Relaxed structures: P63/mmc NbSe2(0001) on F-43m TiPtGe(110)

10 cells of NbSe2(0001) on 4 of TiPtGe(110), with [1-100] along [001]; the film is strained by −1.1% and −3.1% in the plane and +1.4% along its normal. The learned potential PET-MAD placed the film on the substrate, for up to three pairs of terminations. DFT then relaxed up to 6 Å on each side of the interface, with the rest of the substrate held and the rest of the film rigid, and the same atoms of each slab alone.

The interface (44 Ge, 20 Nb, 44 Pt, 40 Se and 44 Ti atoms), relaxed in r2SCAN+rVV10:
192
Lattice="0 5.937 0 -16.7923 0 0 0 0 46.08" pbc="T T F"
Ge -12.594 2.986 6.538
Ge -8.395 2.986 6.538
Ge -4.197 2.986 6.538
Ge 0.001 2.986 6.538
Ti -16.79 5.911 6.63
Ti -12.592 5.911 6.63
Ti -8.394 5.911 6.63
Ti -4.196 5.911 6.63
Pt -14.692 4.435 6.703
Pt -10.494 4.435 6.703
Pt -6.296 4.435 6.703
Pt -2.098 4.435 6.703
Ge -14.692 0.022 8.698
Ge -10.494 0.022 8.698
Ge -6.296 0.022 8.698
Ge -2.098 0.022 8.698
Pt -12.596 1.472 8.694
Pt -8.398 1.472 8.694
Pt -4.2 1.472 8.694
Pt -0.002 1.472 8.694
Ti -14.692 2.956 8.659
Ti -10.494 2.956 8.659
Ti -6.296 2.956 8.659
Ti -2.098 2.956 8.659
Ti -12.594 0.004 10.778
Ti -8.396 0.004 10.778
Ti -4.197 0.004 10.778
Ti 0.001 0.004 10.778
Ge -12.594 2.973 10.779
Ge -8.396 2.973 10.779
Ge -4.198 2.973 10.779
Ge 0 2.973 10.779
Pt -14.695 4.459 10.764
Pt -10.497 4.459 10.764
Pt -6.299 4.459 10.764
Pt -2.1 4.459 10.764
Ge -14.693 0 12.863
Ge -10.495 0 12.863
Ge -6.297 0 12.863
Ge -2.099 0 12.863
Pt -12.594 1.484 12.863
Pt -8.396 1.484 12.863
Pt -4.198 1.484 12.863
Pt 0 1.484 12.863
Ti -14.693 2.969 12.863
Ti -10.495 2.969 12.863
Ti -6.297 2.969 12.863
Ti -2.099 2.969 12.863
Ti -12.594 0 14.962
Ti -8.396 0 14.962
Ti -4.198 0 14.962
Ti 0 0 14.962
Ge -12.594 2.969 14.962
Ge -8.396 2.969 14.962
Ge -4.198 2.969 14.962
Ge 0 2.969 14.962
Pt -14.693 4.453 14.962
Pt -10.495 4.453 14.962
Pt -6.297 4.453 14.962
Pt -2.099 4.453 14.962
Ge -14.693 0 17.061
Ge -10.495 0 17.061
Ge -6.297 0 17.061
Ge -2.099 0 17.061
Pt -12.594 1.484 17.061
Pt -8.396 1.484 17.061
Pt -4.198 1.484 17.061
Pt 0 1.484 17.061
Ti -14.693 2.969 17.061
Ti -10.495 2.969 17.061
Ti -6.297 2.969 17.061
Ti -2.099 2.969 17.061
Ti -12.594 0 19.16
Ti -8.396 0 19.16
Ti -4.198 0 19.16
Ti 0 0 19.16
Ge -12.594 2.969 19.16
Ge -8.396 2.969 19.16
Ge -4.198 2.969 19.16
Ge 0 2.969 19.16
Pt -14.693 4.453 19.16
Pt -10.495 4.453 19.16
Pt -6.297 4.453 19.16
Pt -2.099 4.453 19.16
Ge -14.693 0 21.259
Ge -10.495 0 21.259
Ge -6.297 0 21.259
Ge -2.099 0 21.259
Pt -12.594 1.484 21.259
Pt -8.396 1.484 21.259
Pt -4.198 1.484 21.259
Pt 0 1.484 21.259
Ti -14.693 2.969 21.259
Ti -10.495 2.969 21.259
Ti -6.297 2.969 21.259
Ti -2.099 2.969 21.259
Ge -4.198 2.96 23.332
Pt -6.306 4.443 23.325
Pt -2.09 4.443 23.325
Ti -4.198 5.917 23.338
Ti -12.594 0.007 23.39
Ge -16.774 2.958 23.352
Ge -12.594 2.967 23.362
Ge -8.415 2.958 23.352
Pt -14.687 4.458 23.369
Pt -10.501 4.458 23.369
Ti -16.781 5.93 23.366
Ti -8.408 5.93 23.366
Ge -6.3 0.042 25.373
Ge -2.097 0.042 25.373
Pt -4.198 1.451 25.436
Ti -6.298 2.934 25.389
Ti -2.099 2.934 25.389
Ge -14.687 0.042 25.478
Ge -10.502 0.042 25.478
Pt -16.782 1.466 25.479
Pt -12.595 1.499 25.495
Pt -8.407 1.466 25.479
Ti -14.692 2.974 25.484
Ti -10.497 2.974 25.484
Ge -8.338 3.133 27.318
Ge -4.199 3.115 27.251
Ge -0.06 3.133 27.319
Pt -6.263 4.517 27.33
Pt -2.134 4.517 27.33
Ge -12.595 3.201 27.371
Pt -14.748 4.532 27.474
Pt -10.441 4.532 27.474
Ti -4.199 0.041 27.794
Ti -12.595 0.084 27.812
Ti -8.269 0.06 27.815
Ti -0.128 0.06 27.814
Se -7.693 1.938 29.605
Se -0.704 1.939 29.605
Se -4.199 1.979 29.555
Se -5.966 4.892 29.766
Se -2.431 4.892 29.766
Se -14.17 1.837 29.901
Se -11.02 1.837 29.901
Se -15.745 4.863 29.913
Se -9.445 4.863 29.914
Se -12.595 4.885 30.154
Nb -5.912 2.836 31.337
Nb -2.485 2.837 31.337
Nb -4.199 5.927 31.316
Nb -7.615 5.922 31.425
Nb -0.781 5.922 31.425
Nb -15.953 2.814 31.525
Nb -9.237 2.814 31.525
Nb -14.278 0.009 31.741
Nb -10.912 0.009 31.741
Nb -12.595 2.812 31.703
Se -4.199 1.903 33.021
Se -5.847 4.858 33.005
Se -2.551 4.858 33.005
Se -7.481 1.885 33.14
Se -0.917 1.885 33.14
Se -16.053 4.831 33.211
Se -9.137 4.831 33.21
Se -14.349 1.943 33.365
Se -10.841 1.943 33.366
Se -12.595 4.84 33.369
Se -15.953 0.886 36.253
Se -12.594 0.886 36.253
Se -9.236 0.886 36.253
Se -5.877 0.886 36.253
Se -2.519 0.886 36.253
Se -14.274 3.854 36.253
Se -10.915 3.854 36.253
Se -7.557 3.854 36.253
Se -4.198 3.854 36.253
Se -0.84 3.854 36.253
Nb -15.952 2.859 37.929
Nb -12.594 2.859 37.929
Nb -9.235 2.859 37.929
Nb -5.877 2.859 37.929
Nb -2.518 2.859 37.929
Nb -14.273 5.828 37.929
Nb -10.915 5.828 37.929
Nb -7.556 5.828 37.929
Nb -4.198 5.828 37.929
Nb -0.839 5.828 37.929
Se -15.955 0.89 39.625
Se -12.596 0.89 39.625
Se -9.238 0.89 39.625
Se -5.879 0.89 39.625
Se -2.521 0.89 39.625
Se -14.275 3.858 39.625
Se -10.917 3.858 39.625
Se -7.559 3.858 39.625
Se -4.2 3.858 39.625
Se -0.842 3.858 39.625

The strained slab of P63/mmc NbSe2(0001) alone (20 Nb and 40 Se atoms), relaxed in r2SCAN+rVV10:
60
Lattice="0 5.937 0 -16.7923 0 0 0 0 23.04" pbc="T T F"
Se -14.266 1.799 6.676
Se -10.908 1.801 6.676
Se -7.549 1.798 6.675
Se -4.191 1.798 6.678
Se -0.833 1.8 6.677
Se -15.946 4.768 6.677
Se -12.586 4.768 6.678
Se -9.23 4.767 6.678
Se -5.871 4.768 6.676
Se -2.511 4.767 6.676
Nb -15.941 2.798 8.373
Nb -12.588 2.797 8.374
Nb -9.223 2.794 8.374
Nb -5.866 2.8 8.372
Nb -2.511 2.797 8.374
Nb -14.264 5.766 8.374
Nb -10.905 5.771 8.374
Nb -7.549 5.766 8.372
Nb -4.187 5.764 8.374
Nb -0.83 5.767 8.373
Se -14.266 1.802 10.049
Se -10.906 1.805 10.049
Se -7.545 1.802 10.048
Se -4.189 1.802 10.048
Se -0.83 1.803 10.047
Se -15.943 4.771 10.049
Se -12.585 4.772 10.048
Se -9.227 4.77 10.046
Se -5.869 4.772 10.048
Se -2.508 4.772 10.048
Se -15.958 0.779 12.993
Se -12.6 0.779 12.993
Se -9.241 0.779 12.993
Se -5.883 0.779 12.993
Se -2.524 0.779 12.993
Se -14.279 3.747 12.993
Se -10.92 3.747 12.993
Se -7.562 3.747 12.993
Se -4.203 3.747 12.993
Se -0.845 3.747 12.993
Nb -15.957 2.752 14.669
Nb -12.599 2.752 14.669
Nb -9.241 2.752 14.669
Nb -5.882 2.752 14.669
Nb -2.524 2.752 14.669
Nb -14.278 5.721 14.669
Nb -10.92 5.721 14.669
Nb -7.561 5.721 14.669
Nb -4.203 5.721 14.669
Nb -0.844 5.721 14.669
Se -15.96 0.783 16.365
Se -12.601 0.783 16.365
Se -9.243 0.783 16.365
Se -5.885 0.783 16.365
Se -2.526 0.783 16.365
Se -14.281 3.751 16.365
Se -10.922 3.751 16.365
Se -7.564 3.751 16.365
Se -4.205 3.751 16.365
Se -0.847 3.751 16.365
